Relaxed surfaces of Hf3Rh2In3 (P-62m)

Miller indices refer to the conventional cell with roughly a = 7.5 Å, c = 3.3 Å. A slab's termination, or an adsorbate's site, needn't be the most stable one. Unless it was free, the lattice is the bulk crystal's, which may come from another functional.

A (10-10) slab (12 Hf, 12 In and 8 Rh atoms), relaxed in r2SCAN:
32
Lattice="3.2872 0 0 0 14.8392 0 0 0 27.8511" pbc="T T F"
In 1.644 5.638 7.448
Hf 0 3.104 7.943
In 1.644 0.636 8.816
In 1.644 8.381 8.846
Rh 1.644 11.111 9.681
Rh 1.644 3.736 9.775
Hf 0 13.205 10.213
Hf 0 5.985 10.253
Hf 0 2.081 11.244
Hf 0 9.67 11.179
Rh 1.644 7.488 11.759
Rh 1.644 14.801 11.769
In 1.644 12.001 12.431
In 1.644 4.595 12.462
In 1.644 1.97 13.926
Hf 0 6.88 13.926
In 1.644 9.437 13.926
Hf 0 14.271 13.926
In 1.644 4.595 15.389
In 1.644 12.001 15.42
Rh 1.644 7.488 16.092
Rh 1.644 14.801 16.083
Hf 0 2.081 16.607
Hf 0 9.67 16.672
Hf 0 5.985 17.598
Hf 0 13.205 17.638
Rh 1.644 3.736 18.077
Rh 1.644 11.111 18.17
In 1.644 0.636 19.035
In 1.644 8.381 19.005
Hf 0 3.104 19.908
In 1.644 5.638 20.403

A (10-10) slab (6 Hf, 6 In and 4 Rh atoms), relaxed in r2SCAN with the first 6 atoms held:
16
Lattice="3.2872 0 0 0 7.4196 0 0 0 26.3573" pbc="T T F"
Hf 0 2.142 11.21
Rh 1.644 0 11.784
In 1.644 4.572 12.432
In 1.644 1.985 13.926
Hf 0 6.846 13.926
In 1.644 4.572 15.419
In 1.644 5.7 7.334
Hf 0 3.273 7.82
In 1.644 0.864 8.795
Rh 1.644 3.771 9.713
Hf 0 5.95 10.189
Rh 1.644 7.408 16.077
Hf 0 2.245 16.672
Hf 0 5.787 17.616
Rh 1.644 3.644 18.183
In 1.644 0.783 18.929

A (11-20) slab (9 Hf, 9 In and 6 Rh atoms), relaxed in r2SCAN with the first 8 atoms held:
24
Lattice="3.2872 0 0 0 12.8511 0 0 0 25.2669" pbc="T T F"
Rh 1.644 4.284 11.21
Rh 1.644 8.567 11.21
Hf 0 6.426 11.783
Hf 0 2.716 12.778
Hf 0 10.135 12.778
In 1.644 0 12.935
In 1.644 4.932 14.057
In 1.644 7.919 14.057
Rh 1.644 2.07 7.631
Rh 1.644 10.781 7.631
Hf 0 0 8.202
In 1.644 6.426 9.043
Hf 0 3.66 9.081
Hf 0 9.191 9.081
In 1.644 1.481 10.394
In 1.644 11.371 10.394
Rh 1.644 2.136 14.939
Rh 1.644 10.715 14.939
Hf 0 0 15.563
Hf 0 3.661 16.357
Hf 0 9.19 16.357
In 1.644 6.426 16.818
In 1.644 1.552 17.833
In 1.644 11.299 17.833

A (11-21) slab (15 Hf, 15 In and 10 Rh atoms), relaxed in r2SCAN with the first 13 atoms held:
40
Lattice="8.1152 0 0 -2.0603 7.8493 0 0 0 26.1575" pbc="T T F"
Hf 6.157 3.535 11.086
Hf 1.856 6.853 11.086
Rh 4.058 1.753 11.277
Rh 0.666 4.37 11.277
In 4.601 5.964 12.421
Hf 2.765 3.585 12.887
In 2.243 0.462 13.165
In -0.123 2.287 13.165
Hf 5.248 0.73 13.547
Hf -0.627 5.261 13.547
Rh 5.389 3.479 13.737
Rh 1.997 6.096 13.737
In 5.932 7.69 14.881
In 1.95 2.528 7.558
Hf 0.112 0.146 8.173
In 5.697 4.886 8.163
In 3.279 6.751 8.163
Hf 4.801 1.779 8.73
Hf 0.502 5.095 8.73
Rh 2.719 0 8.814
Rh -0.69 2.63 8.814
In 3.293 4.268 9.903
Hf 1.42 1.841 10.464
In 6.664 0.548 10.729
In -1.162 6.585 10.729
Hf 4.057 5.259 15.371
In 3.536 2.166 15.637
In 1.197 3.97 15.637
Hf 6.574 2.444 16.098
Hf 0.695 6.979 16.098
Rh 6.657 5.215 16.181
Rh 3.354 7.763 16.181
Hf 5.522 7.158 17.746
In 1.369 1.775 18.079
Hf 4.363 0.901 18.278
In 4.879 3.989 18.297
Hf -0.237 4.449 18.278
In 2.62 5.732 18.297
Rh 6.796 1.972 18.565
Rh 0.182 7.074 18.565

A (21-30) slab (15 Hf, 15 In and 10 Rh atoms), relaxed in r2SCAN with the first 13 atoms held:
40
Lattice="3.2872 0 0 0 19.6304 0 0 0 25.9581" pbc="T T F"
Hf 0 6.418 10.897
In 1.644 18 10.983
Hf 0 10.249 11.172
Rh 1.644 15.424 12.357
Hf 0 2.963 12.574
In 1.644 8.315 12.847
In 1.644 0.326 13.242
Rh 1.644 11.217 13.167
Hf 0 13.429 13.325
In 1.644 5.381 13.412
Hf 0 17.26 13.601
Rh 1.644 2.804 14.786
Hf 0 9.974 15.003
Rh 1.644 1.312 7.598
In 1.644 14.07 7.792
Hf 0 8.417 8.014
In 1.644 5.778 8.154
In 1.644 11.033 8.218
Rh 1.644 16.801 8.381
Hf 0 19.022 8.553
Hf 0 3.105 8.772
Rh 1.644 8.393 9.968
Hf 0 15.651 10.135
In 1.644 1.255 10.467
Rh 1.644 4.189 10.703
In 1.644 12.938 10.72
In 1.644 15.31 15.282
In 1.644 7.332 15.594
Rh 1.644 18.249 15.604
Hf 0 0.873 15.809
In 1.644 12.424 15.798
Hf 0 4.677 16.063
Rh 1.644 9.745 17.292
Hf 0 17.004 17.279
In 1.644 2.727 17.842
Rh 1.644 5.575 17.979
Hf 0 7.647 18.034
Hf 0 11.55 18.16
In 1.644 14.373 18.293
In 1.644 19.338 18.346

A (20-21) slab (15 Hf, 15 In and 10 Rh atoms), relaxed in r2SCAN with the first 14 atoms held:
40
Lattice="7.4196 0 0 3.7098 9.1929 0 0 0 25.7223" pbc="T T F"
In 6.557 0.131 10.866
Hf 4.283 2.351 10.946
In 6.557 4.57 11.027
Hf 8.988 6.6 11.302
Rh 7.42 8.871 11.329
In 1.725 3.526 12.095
Hf 1.568 0.452 12.889
Rh 3.71 7.374 12.861
In 6.557 2.482 13.164
Hf 4.283 4.702 13.244
In 6.557 6.921 13.325
Rh 3.71 2.029 13.627
Hf 8.988 8.951 13.599
In 9.145 5.877 14.393
In 5.498 7.923 7.548
Hf 5.209 4.928 8.432
In 2.824 6.948 8.417
Rh 3.811 2.634 8.454
In 6.542 2.24 8.593
Hf 7.975 9.07 8.807
Rh 7.435 6.437 9.015
Hf 9.05 4.165 9.095
In 1.677 1.136 9.587
Rh 3.698 5.026 10.539
Hf 5.325 7.28 10.62
Rh 7.436 0.477 15.141
Hf 1.5 2.785 15.237
In 6.579 4.858 15.432
In 2.902 0.054 15.645
Hf 4.28 7.01 15.602
Hf 5.369 2.088 15.944
Rh 3.711 4.318 15.893
In 9.133 8.231 16.855
Rh 7.447 2.968 17.449
Hf 9.127 5.214 17.391
Hf 0.599 0.38 17.633
In 6.6 7.115 17.908
Hf 5.161 4.495 18.004
In 2.896 2.422 18.062
Rh 3.836 6.857 18.094
